Relaxed structures from a DFT study of N on O's site next to interstitial Cu in SiO2 (P3221)

They can include metastable forms, forms that only their symmetry keeps from distorting, and reference structures, such as a clean host or a free molecule. Many lattices were held, and may come from another functional. Learned potentials proposed many of the starting structures, and made any amorphous part.

A supercell with the defect (1 Cu, 1 N, 47 O and 24 Si atoms, charge +2, net moment 2 μB), relaxed in r2SCAN:
73
Lattice="0 -8.5203 -5.416 0 8.5203 -5.416 9.8384 0 -5.416" pbc="T T T"
O 8.144 0.637 -13.753
O 6.292 -1.172 -13.316
O 8.768 3.151 -13.318
Si 9.652 -4.251 -12.658
Si 9.728 4.29 -12.702
Si 7.175 -0.007 -12.637
O 8.778 -3.015 -12.11
O 8.786 5.442 -12.058
O 6.172 1.092 -11.996
O 3.249 -0.587 -11.441
O 8.064 -0.592 -11.416
O 5.614 3.581 -11.376
Si 8.69 -1.974 -10.887
Si 3.753 -1.973 -10.804
Si 6.163 2.176 -10.809
Si 8.737 6.457 -10.803
O 7.717 -6.068 -10.226
O 7.618 2.369 -10.169
O 2.712 2.607 -10.229
O 5.197 -1.707 -10.045
O 7.705 -2.634 -9.762
O 7.708 5.934 -9.68
O 2.816 -2.461 -9.584
O 0.327 1.705 -9.638
O 5.139 1.665 -9.608
Si 6.296 -2.428 -9.066
Si 3.677 2.138 -9.064
Si 6.248 6.23 -9.061
Si 8.696 -6.533 -9.017
Si 1.322 -2.324 -8.993
Si 8.694 2.028 -9.022
O 0.848 -3.724 -8.371
O 3.155 0.678 -8.42
O 5.658 4.865 -8.431
O 5.769 -3.735 -8.321
O 8.313 0.613 -8.308
Cu 4.792 -0.249 -8.064
O 3.827 -5.444 -7.868
N 6.382 -1.125 -7.888
O 8.664 3.17 -7.887
O 1.318 -1.178 -7.83
O 3.789 3.154 -7.837
Si 4.756 -4.335 -7.188
Si 2.194 -0.001 -7.222
Si 4.782 4.28 -7.213
Si 7.427 0.049 -7.109
O 1.381 -7.351 -6.596
O 3.839 -3.137 -6.619
O 6.312 1.116 -6.598
O 1.341 1.113 -6.503
O 3.89 5.431 -6.527
O 3.462 -0.614 -6.343
O 5.728 3.631 -6.076
O 0.837 3.673 -6.125
O 0.648 -4.881 -6.016
O 8.236 -0.61 -5.918
Si 3.821 -2 -5.477
Si 1.243 -6.249 -5.429
Si 1.321 2.323 -5.405
Si 6.241 2.259 -5.408
O 5.287 -1.773 -4.859
O 0.273 -1.681 -4.78
O 2.805 2.501 -4.811
O 0.359 6.679 -4.766
O 2.747 -2.32 -4.342
O 5.237 1.733 -4.266
O 0.321 1.869 -4.231
Si 1.293 -2.198 -3.637
Si 3.771 1.969 -3.627
O 0.826 -3.623 -3.044
O 3.236 0.584 -3.002
O 1.369 -1.147 -2.414
Si 2.312 0.009 -1.803

A supercell with the defect (1 Cu, 1 N, 47 O and 24 Si atoms, charge +2, net moment 2 μB), relaxed in HSE06:
73
Lattice="0 -8.5203 -5.416 0 8.5203 -5.416 9.8384 0 -5.416" pbc="T T T"
O 8.149 0.655 -13.732
O 6.303 -1.161 -13.331
O 8.777 3.167 -13.334
Si 9.66 -4.249 -12.661
Si 9.737 4.291 -12.706
Si 7.18 -0.007 -12.634
O 8.794 -3.016 -12.106
O 6.173 1.077 -11.983
O 8.8 5.434 -12.049
O 3.263 -0.601 -11.455
O 8.06 -0.606 -11.42
O 5.607 3.561 -11.374
Si 8.685 -1.982 -10.886
Si 3.756 -1.982 -10.806
Si 6.152 2.163 -10.803
Si 8.735 6.449 -10.801
O 7.704 -6.074 -10.215
O 7.597 2.363 -10.152
O 2.698 2.614 -10.224
O 5.187 -1.715 -10.033
O 7.691 -2.644 -9.778
O 7.693 5.93 -9.694
O 2.805 -2.459 -9.599
O 0.314 1.701 -9.647
O 5.12 1.651 -9.609
Si 6.295 -2.431 -9.071
Si 3.666 2.149 -9.066
Si 6.244 6.236 -9.064
Si 8.693 -6.527 -9.016
Si 1.323 -2.321 -8.991
Si 8.687 2.037 -9.021
O 0.862 -3.717 -8.361
O 3.15 0.698 -8.408
O 5.664 4.877 -8.423
O 5.779 -3.718 -8.296
O 8.32 0.629 -8.296
Cu 4.79 -0.211 -8.077
O 3.841 -5.436 -7.879
N 6.392 -1.109 -7.905
O 3.798 3.169 -7.851
O 8.667 3.189 -7.903
O 1.329 -1.174 -7.836
Si 4.763 -4.338 -7.182
Si 2.202 -0.005 -7.218
Si 4.791 4.281 -7.215
Si 7.443 0.052 -7.104
O 1.396 -7.363 -6.582
O 3.843 -3.153 -6.603
O 6.32 1.103 -6.59
O 1.353 1.093 -6.479
O 3.899 5.418 -6.519
O 3.48 -0.631 -6.372
O 5.732 3.615 -6.09
O 0.842 3.655 -6.142
O 0.644 -4.898 -6.027
O 8.242 -0.622 -5.923
Si 3.817 -2.003 -5.481
Si 1.237 -6.257 -5.43
Si 1.317 2.316 -5.404
Si 6.238 2.25 -5.411
O 5.273 -1.773 -4.851
O 0.255 -1.679 -4.765
O 2.79 2.505 -4.798
O 0.344 6.676 -4.747
O 2.73 -2.305 -4.361
O 5.222 1.732 -4.283
O 0.303 1.876 -4.243
Si 1.29 -2.189 -3.638
Si 3.768 1.976 -3.628
O 0.835 -3.609 -3.036
O 3.241 0.597 -2.994
O 1.38 -1.138 -2.422
Si 2.324 0.007 -1.803

A supercell with the defect (1 Cu, 1 N, 47 O and 24 Si atoms, charge +2, net moment 2 μB), relaxed in PBEsol:
73
Lattice="0 -8.5203 -5.416 0 8.5203 -5.416 9.8384 0 -5.416" pbc="T T T"
O 8.143 0.608 -13.776
O 6.274 -1.191 -13.293
O 8.748 3.132 -13.296
Si 9.642 -4.248 -12.655
Si 9.714 4.289 -12.703
Si 7.168 -0.008 -12.639
O 8.757 -3.001 -12.123
O 8.763 5.453 -12.075
O 6.159 1.109 -12.021
O 3.241 -0.561 -11.427
O 8.059 -0.569 -11.397
O 5.628 3.607 -11.365
Si 8.692 -1.963 -10.885
Si 3.749 -1.963 -10.807
Si 6.176 2.186 -10.814
Si 8.736 6.463 -10.805
O 7.735 -6.059 -10.242
O 7.649 2.373 -10.192
O 2.73 2.616 -10.242
O 5.214 -1.699 -10.073
O 7.723 -2.637 -9.741
O 7.727 5.921 -9.66
O 2.831 -2.469 -9.57
O 0.346 1.697 -9.622
O 5.162 1.667 -9.602
Si 6.294 -2.421 -9.061
Si 3.689 2.13 -9.064
Si 6.252 6.218 -9.056
Si 8.699 -6.543 -9.017
Si 1.322 -2.327 -8.996
Si 8.706 2.021 -9.021
O 0.841 -3.739 -8.386
O 3.164 0.656 -8.435
O 5.656 4.838 -8.446
O 5.763 -3.754 -8.344
O 8.327 0.591 -8.317
Cu 4.796 -0.265 -8.033
N 6.364 -1.131 -7.877
O 8.646 3.159 -7.87
O 3.814 -5.464 -7.847
O 1.298 -1.185 -7.818
O 3.773 3.138 -7.816
Si 4.753 -4.337 -7.189
Si 2.19 -0.001 -7.226
Si 4.772 4.28 -7.21
Si 7.41 0.046 -7.117
O 1.362 -7.332 -6.617
O 3.82 -3.135 -6.63
O 6.298 1.138 -6.621
O 3.866 5.447 -6.552
O 1.329 1.127 -6.517
O 3.464 -0.601 -6.33
O 0.833 3.698 -6.11
O 0.645 -4.855 -5.995
O 5.72 3.659 -6.048
O 8.221 -0.593 -5.9
Si 3.827 -2.003 -5.473
Si 1.247 -6.239 -5.428
Si 1.331 2.334 -5.405
Si 6.242 2.268 -5.407
O 5.305 -1.77 -4.869
O 0.293 -1.665 -4.798
O 2.831 2.518 -4.83
O 0.375 6.692 -4.788
O 2.764 -2.331 -4.319
O 5.257 1.716 -4.25
O 0.352 1.865 -4.208
Si 1.292 -2.204 -3.635
Si 3.776 1.961 -3.628
O 0.813 -3.643 -3.064
O 3.225 0.562 -3.026
O 1.347 -1.16 -2.394
Si 2.299 0.012 -1.806

A supercell with the defect (1 Cu, 1 N, 47 O and 24 Si atoms, charge +2, net moment 2 μB), relaxed in RPBE:
73
Lattice="0 -8.5203 -5.416 0 8.5203 -5.416 9.8384 0 -5.416" pbc="T T T"
O 8.139 0.581 -13.791
O 6.252 -1.201 -13.268
O 8.731 3.106 -13.26
Si 9.644 -4.245 -12.66
Si 9.695 4.285 -12.691
Si 7.162 -0.011 -12.633
O 8.76 -2.983 -12.145
O 8.729 5.454 -12.078
O 6.151 1.12 -12.026
O 8.065 -0.554 -11.382
O 3.252 -0.545 -11.421
O 5.631 3.631 -11.367
Si 8.712 -1.956 -10.89
Si 3.76 -1.96 -10.815
Si 6.18 2.203 -10.819
Si 8.739 6.466 -10.801
O 2.739 2.63 -10.257
O 7.745 -6.038 -10.237
O 7.664 2.394 -10.208
O 5.25 -1.71 -10.109
O 7.758 -2.658 -9.739
O 2.857 -2.463 -9.556
O 0.355 1.691 -9.61
O 5.168 1.682 -9.595
O 7.735 5.927 -9.643
Si 6.316 -2.439 -9.078
Si 3.681 2.133 -9.065
Si 6.248 6.218 -9.05
Si 8.7 -6.553 -9.008
Si 1.333 -2.332 -8.999
Si 8.709 2.024 -9.024
O 5.654 4.822 -8.456
O 0.859 -3.757 -8.395
O 5.766 -3.772 -8.366
O 3.138 0.654 -8.441
O 8.331 0.579 -8.336
Cu 4.797 -0.275 -8.049
N 6.387 -1.151 -7.878
O 8.632 3.16 -7.863
O 3.795 -5.463 -7.845
O 1.276 -1.188 -7.815
O 3.75 3.135 -7.804
Si 4.745 -4.33 -7.198
Si 2.163 0.004 -7.216
Si 4.761 4.279 -7.212
Si 7.424 0.046 -7.117
O 1.346 -7.332 -6.623
O 3.815 -3.112 -6.649
O 6.309 1.145 -6.625
O 3.839 5.451 -6.57
O 1.285 1.146 -6.535
O 3.413 -0.581 -6.274
O 0.829 3.726 -6.085
O 0.642 -4.841 -5.985
O 5.717 3.673 -6.039
O 8.242 -0.574 -5.891
Si 3.816 -2.001 -5.46
Si 1.245 -6.235 -5.428
Si 1.329 2.344 -5.405
Si 6.249 2.276 -5.403
O 5.307 -1.755 -4.87
O 2.844 2.518 -4.852
O 0.325 -1.657 -4.812
O 0.395 6.683 -4.806
O 2.784 -2.387 -4.287
O 5.268 1.707 -4.242
O 0.368 1.864 -4.191
Si 1.298 -2.223 -3.628
Si 3.776 1.957 -3.632
O 0.79 -3.663 -3.07
O 3.22 0.55 -3.039
O 1.341 -1.177 -2.381
Si 2.294 0.01 -1.806
